Relaxed structures from a DFT study of C on Si's site next to O on C's site in SiC (P63mc)

They can include metastable forms and reference structures, such as a clean host or a free molecule. Learned potentials proposed many of the starting structures, and made any amorphous part.

A periodic cell (C200OSi199), relaxed in r2SCAN:
400
Lattice="15.3894 0 0 -7.6947 13.3276 0 0 0 20.1543" pbc="T T T"
Si 0.002 0 -0.001
Si 3.078 0 -0.001
Si 6.153 0 -0.001
Si 9.232 -0.001 -0.001
Si 12.313 -0.001 -0.001
Si -1.537 2.664 0.001
Si 1.54 2.664 0.004
Si 4.615 2.664 0.004
Si 7.693 2.664 0.001
Si 10.772 2.664 0
Si -3.078 5.33 -0.002
Si 0 5.331 0.002
Si 3.078 5.331 0.003
Si 6.155 5.331 0.002
Si 9.233 5.33 -0.002
Si 1.538 7.998 0
Si 4.617 7.998 0
Si -0.002 10.663 -0.002
Si 3.078 10.663 -0.001
Si 6.157 10.663 -0.002
C -1.537 2.661 1.892
C 1.541 2.659 1.897
C 4.614 2.659 1.897
C 7.692 2.661 1.892
C 10.772 2.661 1.891
C 0.002 5.327 1.892
C 3.078 5.327 1.895
C 6.154 5.327 1.892
C 9.233 5.327 1.889
C 12.312 5.327 1.889
C -1.539 7.994 1.889
C 1.539 7.995 1.89
C 4.617 7.995 1.89
C 7.694 7.994 1.889
C 10.772 7.993 1.886
C -3.079 10.659 1.89
C -0.002 10.661 1.891
C 3.078 10.661 1.89
C 6.157 10.661 1.891
C 9.234 10.659 1.89
C -7.693 13.324 1.893
C -4.617 13.322 1.894
C -1.542 13.324 1.893
C 1.537 13.325 1.892
C 4.618 13.325 1.892
Si 0.002 1.773 2.527
Si 3.078 1.768 2.534
Si 6.153 1.773 2.527
Si 9.232 1.774 2.522
Si 12.312 1.774 2.522
Si -1.538 4.438 2.521
Si 1.54 4.435 2.527
Si 4.615 4.435 2.527
Si 7.693 4.438 2.521
Si 10.772 4.438 2.519
Si -3.077 7.103 2.516
Si 0.001 7.103 2.52
Si 3.078 7.105 2.521
Si 6.154 7.103 2.52
Si 9.233 7.103 2.516
Si -4.617 9.768 2.516
Si -1.539 9.77 2.518
Si 1.538 9.772 2.52
Si 4.617 9.772 2.52
Si 7.694 9.77 2.518
Si -6.155 12.435 2.524
Si -3.079 12.435 2.524
Si -0.003 12.438 2.524
Si 3.078 12.438 2.522
Si 6.158 12.438 2.524
C 0.004 1.77 4.425
C 3.078 1.756 4.441
C 6.152 1.77 4.425
C 9.231 1.773 4.419
C 12.313 1.773 4.419
C -1.537 4.435 4.417
C 1.542 4.429 4.425
C 4.614 4.429 4.425
C 7.692 4.435 4.417
C 10.772 4.436 4.416
C -3.077 7.099 4.413
C 0.003 7.1 4.416
C 3.078 7.103 4.417
C 6.152 7.1 4.416
C 9.232 7.099 4.413
C -4.617 9.762 4.415
C -1.539 9.765 4.419
C 1.538 9.771 4.418
C 4.617 9.771 4.418
C 7.694 9.765 4.419
C -6.154 12.428 4.427
C -3.08 12.428 4.427
C -0.006 12.437 4.425
C 3.078 12.438 4.42
C 6.161 12.437 4.425
Si -1.536 2.66 5.045
Si 7.691 2.66 5.045
Si 10.772 2.659 5.041
Si 0.004 5.321 5.043
Si 3.078 5.325 5.044
Si 6.152 5.321 5.043
Si 9.232 5.321 5.038
Si 12.313 5.321 5.038
Si -1.536 7.984 5.035
Si 1.54 7.992 5.04
Si 4.616 7.992 5.04
Si 7.691 7.984 5.035
Si 10.772 7.981 5.032
Si -3.078 10.649 5.033
Si 9.234 10.649 5.033
Si -0.001 10.659 5.041
Si 3.078 10.661 5.041
Si 6.156 10.659 5.041
Si 1.536 13.326 5.044
Si 4.619 13.326 5.044
Si 0.007 -0.001 5.055
Si 6.148 -0.001 5.055
Si 1.541 2.651 5.064
Si 4.614 2.651 5.064
Si -4.617 13.305 5.063
C -1.531 2.658 6.933
C 7.687 2.658 6.933
C 10.772 2.658 6.93
C 0.007 5.318 6.931
C 3.078 5.329 6.929
C 6.149 5.318 6.931
C 9.23 5.318 6.928
C 12.314 5.318 6.928
C -1.535 7.98 6.925
C 1.539 7.994 6.929
C 4.617 7.994 6.929
C 7.69 7.98 6.925
C 10.772 7.975 6.923
C -3.08 10.637 6.939
C 9.235 10.637 6.939
C -0.007 10.658 6.931
C 3.078 10.662 6.931
C 6.162 10.658 6.931
C 1.532 13.326 6.934
C 4.623 13.326 6.934
C 1.55 2.64 6.956
C 4.606 2.64 6.956
C -7.673 13.326 6.953
C -4.617 13.269 6.987
C -1.561 13.326 6.953
Si -3.075 8.849 7.549
Si 9.23 8.849 7.549
Si -4.617 11.491 7.522
Si 1.576 0.866 7.637
Si 4.58 0.866 7.637
Si 7.679 0.884 7.567
Si 10.772 0.883 7.562
Si 13.865 0.884 7.567
Si 0.011 3.541 7.578
Si 6.145 3.541 7.578
Si 9.229 3.541 7.562
Si 12.316 3.541 7.562
Si 3.078 3.556 7.579
Si -1.533 6.201 7.56
Si 1.541 6.216 7.563
Si 4.615 6.216 7.563
Si 7.688 6.201 7.56
Si 10.772 6.196 7.557
Si 0 8.878 7.558
Si 3.078 8.884 7.56
Si 6.156 8.878 7.558
Si -1.544 11.549 7.557
Si 1.535 11.55 7.559
Si 4.62 11.55 7.559
Si 7.699 11.549 7.557
O -4.617 11.21 9.322
C -3.081 8.847 9.444
C 9.236 8.847 9.444
C -1.598 11.545 9.448
C 7.753 11.545 9.448
C 7.641 0.88 9.458
C 10.772 0.879 9.457
C 13.903 0.88 9.458
C 0.016 3.55 9.467
C 6.139 3.55 9.467
C 9.227 3.537 9.456
C 12.318 3.537 9.456
C 3.078 3.586 9.461
C -1.537 6.206 9.454
C 1.537 6.228 9.457
C 4.618 6.228 9.457
C 7.692 6.206 9.454
C 10.772 6.194 9.451
C -0.007 8.886 9.453
C 3.078 8.891 9.454
C 6.162 8.886 9.453
C 1.523 11.551 9.453
C 4.633 11.551 9.453
C 1.698 0.869 9.554
C 4.458 0.869 9.554
Si 0.087 0.008 10.092
Si 6.069 0.008 10.092
Si 9.21 0.002 10.079
Si 12.335 0.002 10.079
Si -1.516 2.662 10.082
Si 1.591 2.655 10.116
Si 4.564 2.655 10.116
Si 7.672 2.662 10.082
Si 10.772 2.657 10.079
Si 0.008 5.322 10.081
Si 3.078 5.344 10.083
Si 6.148 5.322 10.081
Si 9.228 5.313 10.078
Si 12.317 5.313 10.078
Si -1.53 7.975 10.078
Si 1.538 8.001 10.078
Si 4.617 8.001 10.078
Si 7.685 7.975 10.078
Si 10.772 7.958 10.077
Si -3.054 10.586 10.063
Si 9.209 10.586 10.063
Si -0.02 10.661 10.077
Si 3.078 10.667 10.077
Si 6.175 10.661 10.077
C 3.078 0.662 10.328
C 3.078 0.077 11.809
C -6.129 10.673 11.916
C -3.105 10.673 11.916
C 0.011 0.007 11.966
C 6.145 0.007 11.966
C 9.227 0.003 11.965
C 12.318 0.003 11.965
C -1.537 2.667 11.969
C 1.528 2.697 11.989
C 4.627 2.697 11.989
C 7.692 2.667 11.969
C 10.772 2.664 11.967
C -3.077 5.328 11.966
C -0.001 5.342 11.971
C 3.078 5.347 11.973
C 6.157 5.342 11.971
C 9.232 5.328 11.966
C -1.543 8 11.963
C 1.537 8.007 11.966
C 4.619 8.007 11.966
C 7.698 8 11.963
C 10.772 7.99 11.961
C -0.008 10.67 11.96
C 3.078 10.67 11.964
C 6.164 10.67 11.96
Si 3.078 1.8 12.545
Si -6.112 12.474 12.53
Si -3.122 12.474 12.53
Si 0.008 1.792 12.599
Si 6.147 1.792 12.599
Si 9.23 1.781 12.596
Si 12.315 1.781 12.596
Si -1.534 4.443 12.598
Si 7.689 4.443 12.598
Si 10.772 4.44 12.597
Si 1.537 4.458 12.606
Si 4.618 4.458 12.606
Si -3.077 7.103 12.595
Si 0 7.115 12.597
Si 3.078 7.12 12.599
Si 6.156 7.115 12.597
Si 9.232 7.103 12.595
Si -4.617 9.771 12.582
Si -1.546 9.782 12.575
Si 1.536 9.782 12.593
Si 4.62 9.782 12.593
Si 7.701 9.782 12.575
Si -0.012 12.448 12.592
Si 3.078 12.447 12.593
Si 6.167 12.448 12.592
C -6.137 12.455 14.447
C -3.097 12.455 14.447
C 0.002 1.785 14.494
C 3.078 1.797 14.48
C 6.154 1.785 14.494
C 9.232 1.782 14.492
C 12.313 1.782 14.492
C -1.538 4.447 14.494
C 7.693 4.447 14.494
C 10.772 4.445 14.493
C 1.539 4.458 14.5
C 4.617 4.458 14.5
C -3.079 7.11 14.489
C -0.003 7.118 14.492
C 3.078 7.12 14.495
C 6.158 7.118 14.492
C 9.234 7.11 14.489
C -4.617 9.777 14.473
C -1.55 9.786 14.473
C 1.536 9.783 14.489
C 4.62 9.783 14.489
C 7.705 9.786 14.473
C -0.005 12.446 14.486
C 3.078 12.446 14.489
C 6.161 12.446 14.486
Si 0.011 0.007 15.097
Si 3.078 0.025 15.095
Si 6.144 0.007 15.097
Si 9.231 0.005 15.112
Si 12.314 0.005 15.112
Si -1.536 2.669 15.116
Si 1.546 2.675 15.111
Si 4.61 2.675 15.111
Si 7.691 2.669 15.116
Si 10.772 2.667 15.115
Si -3.077 5.333 15.115
Si 0 5.339 15.118
Si 3.078 5.342 15.12
Si 6.155 5.339 15.118
Si 9.233 5.333 15.115
Si -4.617 8 15.108
Si -1.543 8.006 15.108
Si 1.538 8.005 15.115
Si 4.618 8.005 15.115
Si 7.698 8.006 15.108
Si -6.148 10.68 15.092
Si -3.086 10.68 15.092
Si -0.006 10.671 15.106
Si 3.078 10.67 15.111
Si 6.161 10.671 15.106
C 0.006 0.002 16.994
C 3.078 0.007 16.994
C 6.15 0.002 16.994
C 9.232 0.002 17.002
C 12.313 0.002 17.002
C -1.538 2.669 17.006
C 1.539 2.672 17.006
C 4.617 2.672 17.006
C 7.693 2.669 17.006
C 10.772 2.668 17.005
C -3.078 5.334 17.005
C -0.001 5.337 17.008
C 3.078 5.338 17.01
C 6.157 5.337 17.008
C 9.234 5.334 17.005
C -4.617 8.002 16.998
C -1.541 8.003 16.999
C 1.538 8.002 17.005
C 4.617 8.002 17.005
C 7.696 8.003 16.999
C -6.154 10.671 16.988
C -3.08 10.671 16.988
C -0.004 10.665 16.998
C 3.078 10.666 17.002
C 6.159 10.665 16.998
Si 1.541 0.894 17.63
Si 4.614 0.894 17.63
Si 7.69 0.89 17.63
Si 10.772 0.89 17.634
Si 13.854 0.89 17.63
Si 0.001 3.557 17.636
Si 3.078 3.558 17.636
Si 6.154 3.557 17.636
Si 9.233 3.555 17.635
Si 12.312 3.555 17.635
Si -1.54 6.224 17.634
Si 1.538 6.224 17.637
Si 4.617 6.224 17.637
Si 7.695 6.224 17.634
Si 10.772 6.223 17.632
Si -3.079 8.893 17.626
Si -0.002 8.89 17.632
Si 3.078 8.889 17.634
Si 6.157 8.89 17.632
Si 9.234 8.893 17.626
Si -4.617 11.56 17.624
Si -1.542 11.555 17.627
Si 1.537 11.553 17.631
Si 4.618 11.553 17.631
Si 7.698 11.555 17.627
C 1.54 0.889 19.53
C 4.616 0.889 19.53
C 7.692 0.887 19.529
C 10.772 0.887 19.531
C 13.853 0.887 19.529
C 0.001 3.554 19.534
C 3.078 3.555 19.535
C 6.154 3.554 19.534
C 9.233 3.553 19.532
C 12.312 3.553 19.532
C -1.539 6.221 19.531
C 1.539 6.221 19.534
C 4.617 6.221 19.534
C 7.694 6.221 19.531
C 10.772 6.22 19.529
C -3.078 8.888 19.526
C -0.001 8.887 19.53
C 3.078 8.886 19.531
C 6.156 8.887 19.53
C 9.234 8.888 19.526
C -4.617 11.552 19.526
C -1.541 11.551 19.527
C 1.538 11.55 19.529
C 4.618 11.55 19.529
C 7.696 11.551 19.527
Si -4.617 7.997 20.149
Si -1.54 7.998 20.151
Si 7.695 7.998 20.151
Si -6.155 10.663 20.15
Si -3.079 10.663 20.15
